Relaxed structures: Tl(0001) on W-ended WC(0001) (tungsten carbide structure)

The metal film is strained to fit the substrate, and the learned potential PET-MAD placed it. DFT then relaxed the substrate's upper half and the film's two nearest planes, with the rest of the film rigid.

The strained film alone (36 Tl atoms), relaxed in r2SCAN+rVV10:
36
Lattice="-10.1734 2.5173 0 -7.2667 -7.5518 0 0 0 28.874" pbc="T T F"
Tl -8.797 -6.458 15.24
Tl -12.187 -5.62 15.23
Tl -15.572 -4.767 15.226
Tl -6.333 -3.938 15.239
Tl -9.732 -3.079 15.227
Tl -13.143 -2.279 15.218
Tl -3.986 -1.443 15.225
Tl -7.348 -0.568 15.225
Tl -10.757 0.263 15.22
Tl -8.336 -4.436 17.929
Tl -11.732 -3.579 17.916
Tl -15.11 -2.729 17.945
Tl -5.934 -1.892 17.926
Tl -9.315 -1.08 17.926
Tl -12.71 -0.214 17.921
Tl -3.501 0.61 17.935
Tl -6.891 1.456 17.935
Tl -10.265 2.289 17.926
Tl -8.841 -6.326 20.524
Tl -12.233 -5.487 20.524
Tl -15.624 -4.648 20.524
Tl -6.419 -3.809 20.524
Tl -9.81 -2.969 20.524
Tl -13.201 -2.13 20.524
Tl -3.997 -1.291 20.524
Tl -7.388 -0.452 20.524
Tl -10.779 0.387 20.524
Tl -8.357 -4.368 23.282
Tl -11.748 -3.529 23.282
Tl -15.139 -2.69 23.282
Tl -5.935 -1.851 23.282
Tl -9.326 -1.012 23.282
Tl -12.717 -0.172 23.282
Tl -3.513 0.667 23.282
Tl -6.904 1.506 23.282
Tl -10.295 2.345 23.282

The substrate's slab alone (39 C and 39 W atoms), relaxed in r2SCAN+rVV10:
78
Lattice="-10.1734 2.5173 0 -7.2667 -7.5518 0 0 0 28.874" pbc="T T F"
C -8.727 -6.712 5.5
C -15.993 -4.195 5.5
C -13.087 -4.195 5.5
C -10.18 -4.195 5.5
C -7.273 -4.195 5.5
C -4.367 -4.195 5.5
C -11.633 -1.677 5.5
C -8.727 -1.677 5.5
C -5.82 -1.677 5.5
C -2.913 -1.677 5.5
C -10.18 0.84 5.5
C -7.273 0.84 5.5
C -4.367 0.84 5.5
W -14.537 -5.033 6.59
W -11.63 -5.033 6.59
W -8.723 -5.033 6.59
W -5.817 -5.033 6.59
W -13.083 -2.516 6.59
W -10.177 -2.516 6.59
W -7.27 -2.516 6.59
W -4.363 -2.516 6.59
W -11.63 0.001 6.59
W -8.723 0.001 6.59
W -5.817 0.001 6.59
W -2.91 0.001 6.59
W -0.003 0.001 6.59
C -8.72 -6.713 8.089
C -15.987 -4.196 8.089
C -13.08 -4.196 8.089
C -10.173 -4.196 8.089
C -7.267 -4.196 8.089
C -4.36 -4.196 8.089
C -11.627 -1.678 8.089
C -8.72 -1.678 8.089
C -5.813 -1.678 8.089
C -2.907 -1.678 8.089
C -10.173 0.839 8.089
C -7.267 0.839 8.089
C -4.36 0.839 8.089
W -14.535 -5.035 9.461
W -11.628 -5.035 9.461
W -8.721 -5.035 9.461
W -5.815 -5.035 9.461
W -13.081 -2.518 9.461
W -10.175 -2.518 9.461
W -7.268 -2.518 9.461
W -4.361 -2.518 9.461
W -11.628 0 9.461
W -8.721 0 9.461
W -5.815 0 9.461
W -2.908 -0.001 9.461
W -0.001 0 9.461
C -8.722 -6.713 10.905
C -15.988 -4.196 10.905
C -13.082 -4.196 10.905
C -10.175 -4.196 10.905
C -7.268 -4.196 10.905
C -4.362 -4.196 10.905
C -11.628 -1.679 10.905
C -8.722 -1.679 10.905
C -5.815 -1.679 10.905
C -2.908 -1.679 10.905
C -10.175 0.839 10.905
C -7.268 0.839 10.905
C -4.361 0.839 10.905
W -14.535 -5.035 12.259
W -11.628 -5.035 12.259
W -8.722 -5.035 12.259
W -5.815 -5.035 12.259
W -13.082 -2.518 12.259
W -10.175 -2.518 12.259
W -7.268 -2.518 12.259
W -4.362 -2.518 12.259
W -11.628 -0.001 12.259
W -8.722 -0.001 12.259
W -5.815 -0.001 12.259
W -2.908 -0.001 12.259
W -0.001 -0.001 12.259

The strained film alone (36 Tl atoms), relaxed in r2SCAN+rVV10:
36
Lattice="-10.1734 2.5173 0 -7.2667 -7.5518 0 0 0 28.874" pbc="T T F"
Tl -8.706 -6.768 14.844
Tl -12.097 -5.929 14.844
Tl -15.489 -5.09 14.844
Tl -6.284 -4.251 14.844
Tl -9.675 -3.412 14.844
Tl -13.066 -2.573 14.844
Tl -3.862 -1.733 14.844
Tl -7.253 -0.894 14.844
Tl -10.644 -0.055 14.844
Tl -8.218 -4.807 17.529
Tl -11.609 -3.968 17.529
Tl -15 -3.129 17.529
Tl -5.796 -2.29 17.529
Tl -9.187 -1.451 17.529
Tl -12.578 -0.612 17.529
Tl -3.374 0.227 17.529
Tl -6.765 1.066 17.529
Tl -10.156 1.905 17.529
Tl -8.699 -6.762 20.117
Tl -12.091 -5.923 20.117
Tl -15.482 -5.084 20.117
Tl -6.277 -4.245 20.117
Tl -9.668 -3.406 20.117
Tl -13.06 -2.567 20.117
Tl -3.855 -1.727 20.117
Tl -7.246 -0.888 20.117
Tl -10.637 -0.049 20.117
Tl -8.215 -4.804 22.876
Tl -11.606 -3.965 22.876
Tl -14.997 -3.126 22.876
Tl -5.793 -2.287 22.876
Tl -9.184 -1.448 22.876
Tl -12.575 -0.609 22.876
Tl -3.371 0.231 22.876
Tl -6.762 1.07 22.876
Tl -10.153 1.909 22.876
